Crystal record: MnHfH6 (R-3m)

MnHfH6 was derived from MnHfF6 (R-3; itself a constructed crystal) by replacing F by H.

Structure relaxed by r2SCAN in our DFT code. Relaxed separately: the hybrid HSE06 (our DFT code) and PBEsol (our DFT code).

Computing times, on virtual CPUs of a shared Intel Xeon server
Method | k-points | One run
r2SCAN (our DFT code) | 8×8×8 | 58 s on 1 CPU
PBEsol (our DFT code) | 8×8×8 | 42 s on 1 CPU
r2SCAN+rVV10 (our DFT code) | 8×8×8 | 42 s on 1 CPU
HSE06 (our DFT code) | 8×8×8 | 84 s on 4 CPUs
HISS (our DFT code) | 8×8×8 | 1.8 min on 4 CPUs
RPA@PBEsol (VASP) | n/a | not given
PBEsol+DMFT (w2dynamics) | 10×10×10 | not given
One run is the wall time to compute the 8-atom cell from scratch, at fixed geometry with those k-points, plus any analysis of its bands, orbitals and charges, which differs between methods. The RPA's time for a cell covers about twenty starts of its program, on the primitive cell and several k-meshes, which count as one run. DMFT's k-points and times are for primitive cells, which can have fewer atoms, and one run covers its bands and all the iterations of its loop.

An atom moved by 1.1 Å as the cell relaxed, so its bonds may not be those that it was built with. A machine-learned potential finds that this structure, once disturbed, distorts and gains at least 78 meV per atom. r2SCAN tends to overstate a metal's moments. The formation energy's elemental references include antiferromagnetic fcc Mn. HSE06 tends to make a metal's bands too wide and its moments too large, so a GGA is often nearer to measurement. Bulk MnHfH6 was computed with parallel spins. At its relaxed geometry under PBEsol, the lower of two antiparallel starts ends about 40 meV per magnetic atom higher, and no other order was tried.

Trigonal, R-3m (No. 166, hexagonal axes), with a = 4.021 Å, c = 11.231 Å
H 18h (0.3623, 0.1811, 0.0846)
Mn 3a (0, 0, 0)
Hf 3b (0, 0, 1/2)

Property | Method and value
Formation energy (eV/atom) | r2SCAN gives −0.017, HSE06 gives 0.089, PBEsol gives −0.102
Spin moment per atom (μB) | r2SCAN gives 0.12, HSE06 gives 0.12, PBEsol gives 0.12
Volume per atom (Å³) | r2SCAN gives 6.55, HSE06 gives 6.47, PBEsol gives 6.34
Bulk modulus (GPa) | PBEsol gives 128

It has no band gap in r2SCAN, and the states at the Fermi level are mainly Mn d. It has none in HSE06 or HISS either. Dynamical mean-field theory (PBEsol+DMFT in w2dynamics; U = 6.8 eV and J = 0.76 eV on Mn d) describes the paramagnet at 600 K. Such results depend on U and J. The paramagnet is a metal whose quasiparticles are damped, so its mass enhancement is rough. It has a mass enhancement of 2.5 and unscreened d moments of up to 1.1 μB.

At 0 K, r2SCAN finds no imaginary vibration at the zone centre, though PBEsol finds it unstable, with imaginary vibration at the zone centre (down to 146i cm⁻¹). The RPA's numerical error is about 5 meV per atom in a crystal with a clear gap and 15 in one without (40 in a magnetic metal), or at times three times that, so it doesn't resolve smaller differences. Its formation energies count from magnetic elements whose own energies can be 0.1 to 0.2 eV per atom off. In RPA@PBEsol (VASP), at the r2SCAN geometry and so with some strain energy, this crystal's formation energy from the elements is 0.075 eV/atom.